Relaxed structures from a DFT study of an interstitial N2 molecule in amorphous InGaZnO4

They can include metastable forms and reference structures, such as a clean host or a free molecule. Learned potentials proposed many of the starting structures, and made any amorphous part.

A periodic cell (Ga24In24N2O96Zn24), relaxed in r2SCAN:
170
Lattice="12.9342 0 0 0 12.9342 0 0 0 12.9342" pbc="T T T"
O 1.108 1.358 0.034
O 0.455 11.261 0.111
O 12.067 3.231 0.224
O 11.56 8.578 0.229
O 1.989 4.36 0.269
In 7.727 8.719 0.258
In 10.2 11.81 0.304
O 5.343 11.229 0.404
In 10.211 4.063 0.617
O 8.227 5.217 0.795
Zn 3.837 3.739 0.892
O 0.941 6.918 0.942
O 8.819 2.523 0.959
O 10.857 6.052 0.971
Zn 7.104 3.601 1.119
O 2.68 9.535 1.103
Zn 7.075 11.418 1.268
O 10.994 0.342 1.483
Zn 2.182 1.291 1.628
Zn 12.157 1.921 1.644
O 4.611 7.493 1.611
Ga 1.572 10.95 1.567
In 4.643 9.795 1.766
O 2.757 12.366 1.804
O 9.055 8.101 1.867
Ga 10.756 8.874 1.858
In 2.503 7.604 2.009
O 6.696 9.523 1.99
Zn 12.445 6.293 2.075
Ga 8.841 6.283 2.163
O 10.442 10.64 2.249
O 7.917 12.776 2.171
O 5.64 3.928 2.356
O 3.069 2.786 2.554
In 9.384 1.316 2.693
O 10.748 2.988 2.71
O 0.464 0.972 2.806
Zn 11.97 12.244 2.913
In 5.248 5.903 2.974
O 0.429 10.869 2.998
O 5.218 0.501 3.08
O 11.801 7.961 3.101
O 3.078 5.891 3.236
O 7.231 6.542 3.235
Zn 4.922 2.414 3.328
O 0.024 4.933 3.317
Ga 3.718 12.411 3.364
Zn 7.401 8.587 3.534
In 1.904 4.155 3.626
O 9.722 5.747 3.708
O 4.187 10.65 3.691
O 2.292 8.658 3.765
Ga 6.895 12.898 3.782
O 10.423 12.891 4.134
O 7.799 1.524 4.183
In 11.277 4.191 4.316
In 0.332 9.208 4.306
In 9.648 10.897 4.368
O 7.479 11.222 4.436
Ga 0.978 1.056 4.543
O 2.761 0.371 4.702
O 9.001 8.826 4.712
In 10.629 7.472 4.838
Zn 7.892 5.529 4.873
O 1.024 2.818 5.007
Zn 2.361 6.723 5.061
O 6.206 8.818 5.149
Ga 3.314 9.602 5.1
O 5.432 5.909 5.162
O 11.495 9.834 5.168
O 5.079 2.739 5.309
O 0.525 7.29 5.308
O 12.828 0.099 5.664
O 2.791 4.77 5.734
O 5.941 12.822 5.738
Ga 6.22 10.788 5.779
O 11.01 2.781 5.879
O 8.059 3.905 5.893
O 11.024 5.627 5.946
Ga 4.614 4.453 5.958
O 3.531 7.945 5.98
O 1.649 10.082 6.021
In 7.111 2.002 6.078
Ga 5.287 7.552 6.143
In 10.783 0.62 6.167
In 4.152 0.887 6.252
O 4.434 10.526 6.338
Zn 7.943 8.511 6.385
O 7.987 6.594 6.495
O 9.981 11.491 6.485
Zn 1.015 11.891 6.615
Ga 9.593 3.481 6.841
In 1.489 3.434 6.928
In 12.632 6.507 7.001
O 10.887 8.019 7.009
Ga 11.127 9.945 7.014
O 8.958 1.669 7.129
O 7.254 10.115 7.268
O 2.76 12.531 7.444
O 3.298 2.424 7.565
O 5.444 4.541 7.63
Zn 9.704 6.505 7.633
Ga 1.243 9.378 7.754
O 5.853 1.592 7.896
O 12.747 10.676 7.868
Zn 8.683 11.262 7.907
O 0.667 1.828 8.017
O 0.505 4.881 7.96
O 5.692 7.629 7.966
Ga 3.726 11.036 7.972
O 9.682 4.617 8.32
O 0.668 7.784 8.302
In 6.984 5.973 8.401
O 10.994 0.468 8.507
Ga 4.837 3.03 8.473
Zn 2.202 0.978 8.732
O 2.656 9.823 8.824
O 10.235 10.204 8.762
O 8.479 7.412 8.887
O 5.22 11.311 8.94
Zn 6.101 0.072 9.036
Zn 9.16 1.192 9.03
N 3.145 5.666 8.952
In 6.15 9.345 9.11
O 8.01 12.57 9.123
N 3.232 6.716 9.244
Ga 12.312 1.582 9.276
In 11.619 11.592 9.572
Zn 0.361 4.433 9.813
O 11.75 3.193 9.923
Ga 10.045 3.975 10.053
Zn 0.124 7.529 10.115
In 9.524 8.677 10.103
O 0.06 0.083 10.236
O 4.55 3.19 10.232
O 8.939 2.554 10.306
O 7.032 5.168 10.287
O 7.759 9.833 10.302
O 2.975 0.692 10.409
O 11.215 7.519 10.517
O 1.504 3.111 10.757
O 4.903 9.452 10.887
O 0.558 5.895 11.049
O 0.757 9.149 10.999
In 2.817 9.164 10.983
Ga 3.159 2.373 11.11
In 7.929 11.724 11.078
O 5.953 12.669 11.142
Zn 5.88 4.099 11.344
O 9.997 5.055 11.546
O 11.104 10.805 11.477
O 2.962 11.183 11.606
Ga 4.789 11.223 11.561
Zn 7.968 6.021 11.74
In 1.514 12.666 11.713
O 9.264 0.133 11.829
O 3.123 7.241 12.045
O 9.076 7.674 11.972
Zn 8.495 1.877 12.064
Ga 10.767 6.88 12.206
Ga 12.519 9.823 12.219
Zn 5.454 1.162 12.335
O 6.47 7.369 12.299
O 6.667 2.612 12.377
Ga 1.701 6.03 12.443
Ga 0.783 3.125 12.466
Ga 4.821 6.824 12.728
O 3.828 2.018 12.806
O 4.877 5.005 12.784
O 8.391 10.684 12.908

A periodic cell (Ga24In24N2O96Zn24), relaxed in HSE06:
170
Lattice="12.9342 0 0 0 12.9342 0 0 0 12.9342" pbc="T T T"
O 1.126 1.363 0.025
O 0.479 11.254 0.113
O 12.063 3.22 0.23
O 11.558 8.596 0.24
O 1.975 4.373 0.257
In 7.735 8.703 0.278
In 10.183 11.803 0.298
O 5.343 11.215 0.43
In 10.215 4.072 0.594
O 8.241 5.22 0.801
Zn 3.812 3.74 0.875
O 10.883 6.041 0.949
O 8.836 2.536 0.952
O 0.966 6.915 0.957
Zn 7.109 3.609 1.109
O 2.699 9.534 1.135
Zn 7.093 11.398 1.276
O 10.971 0.323 1.484
Zn 2.153 1.286 1.645
O 4.607 7.48 1.628
Ga 1.58 10.944 1.574
Zn 12.121 1.916 1.655
In 4.653 9.788 1.783
O 2.744 12.369 1.827
O 9.062 8.078 1.861
Ga 10.753 8.873 1.868
In 2.511 7.607 2.025
O 6.699 9.506 1.995
Zn 12.454 6.288 2.074
Ga 8.821 6.272 2.183
O 7.893 12.79 2.171
O 10.415 10.632 2.25
O 5.641 3.934 2.357
O 3.05 2.798 2.552
In 9.372 1.31 2.688
O 10.73 2.974 2.727
O 0.446 0.976 2.815
Zn 11.959 12.232 2.908
In 5.241 5.891 2.983
O 0.415 10.848 2.985
O 5.211 0.505 3.105
O 11.792 7.955 3.111
O 3.075 5.886 3.242
O 7.219 6.531 3.244
Zn 4.905 2.423 3.324
O 0.017 4.917 3.324
Ga 3.719 12.408 3.371
Zn 7.397 8.573 3.544
In 1.899 4.159 3.634
O 9.712 5.744 3.717
O 4.176 10.645 3.686
O 2.281 8.659 3.77
Ga 6.892 12.904 3.787
O 10.411 12.878 4.138
O 7.803 1.518 4.192
In 11.263 4.189 4.311
In 0.327 9.203 4.306
In 9.645 10.894 4.381
O 7.479 11.235 4.447
Ga 0.976 1.062 4.545
O 2.76 0.376 4.699
O 9.01 8.825 4.705
In 10.629 7.472 4.837
Zn 7.892 5.521 4.892
O 1.053 2.816 5.015
Zn 2.371 6.723 5.066
Ga 3.308 9.599 5.098
O 5.419 5.913 5.164
O 6.215 8.818 5.158
O 11.501 9.836 5.168
O 5.082 2.746 5.309
O 0.535 7.294 5.311
O 12.828 0.115 5.671
O 2.795 4.765 5.733
O 5.929 12.825 5.749
Ga 6.222 10.795 5.787
O 11 2.775 5.861
O 8.062 3.89 5.905
O 11.039 5.639 5.931
Ga 4.614 4.455 5.96
O 3.543 7.948 5.972
O 1.649 10.078 6.025
In 7.114 1.999 6.076
Ga 5.292 7.556 6.145
In 10.781 0.613 6.154
In 4.151 0.897 6.232
O 4.434 10.52 6.323
Zn 7.945 8.512 6.374
O 7.966 6.592 6.51
O 9.989 11.481 6.492
Zn 1.006 11.885 6.606
Ga 9.594 3.454 6.842
In 1.5 3.432 6.928
In 12.641 6.507 6.987
O 10.875 8.017 6.992
Ga 11.131 9.938 7.013
O 8.966 1.648 7.116
O 7.261 10.117 7.261
O 2.762 12.534 7.423
O 3.312 2.418 7.549
O 5.437 4.551 7.632
Zn 9.703 6.47 7.612
Ga 1.237 9.382 7.756
O 5.877 1.605 7.892
O 0.521 4.887 7.939
O 12.745 10.676 7.867
Ga 3.717 11.039 7.947
Zn 8.694 11.245 7.924
O 0.683 1.847 8.034
O 5.704 7.657 7.969
O 9.724 4.584 8.309
O 0.636 7.797 8.293
In 6.964 5.997 8.417
O 11.008 0.466 8.511
Ga 4.848 3.028 8.461
Zn 2.216 0.97 8.718
O 2.652 9.835 8.817
O 10.254 10.194 8.773
O 8.514 7.351 8.904
O 5.22 11.32 8.888
Zn 6.114 0.066 9.017
Zn 9.168 1.182 9.022
N 3.164 5.699 8.954
In 6.133 9.382 9.099
O 8.017 12.564 9.132
N 3.25 6.746 9.233
Ga 12.323 1.58 9.279
In 11.621 11.594 9.569
Zn 0.382 4.435 9.8
O 11.77 3.19 9.929
Ga 10.068 3.965 10.05
Zn 0.119 7.542 10.118
In 9.516 8.658 10.084
O 0.06 0.074 10.234
O 4.543 3.17 10.215
O 7.772 9.841 10.247
O 8.973 2.541 10.304
O 6.998 5.187 10.287
O 2.953 0.691 10.411
O 11.217 7.55 10.546
O 1.505 3.119 10.768
O 4.895 9.487 10.867
O 0.589 5.907 11.028
O 0.768 9.151 11.013
In 2.818 9.185 10.981
Ga 3.15 2.368 11.102
In 7.911 11.708 11.075
O 5.944 12.648 11.148
Zn 5.849 4.102 11.336
O 9.99 5.055 11.534
O 11.13 10.842 11.49
O 2.958 11.192 11.619
Ga 4.779 11.226 11.601
Zn 7.968 6.03 11.724
In 1.504 12.669 11.712
O 9.216 0.11 11.855
O 3.131 7.261 12.043
O 9.068 7.684 11.965
Zn 8.501 1.881 12.061
Ga 10.756 6.9 12.216
Ga 12.523 9.832 12.223
Zn 5.466 1.181 12.312
O 6.464 7.385 12.321
O 6.675 2.627 12.367
Ga 1.707 6.047 12.437
Ga 0.778 3.126 12.47
Ga 4.818 6.829 12.739
O 3.839 2.031 12.783
O 4.863 5.015 12.782
O 8.38 10.661 12.894
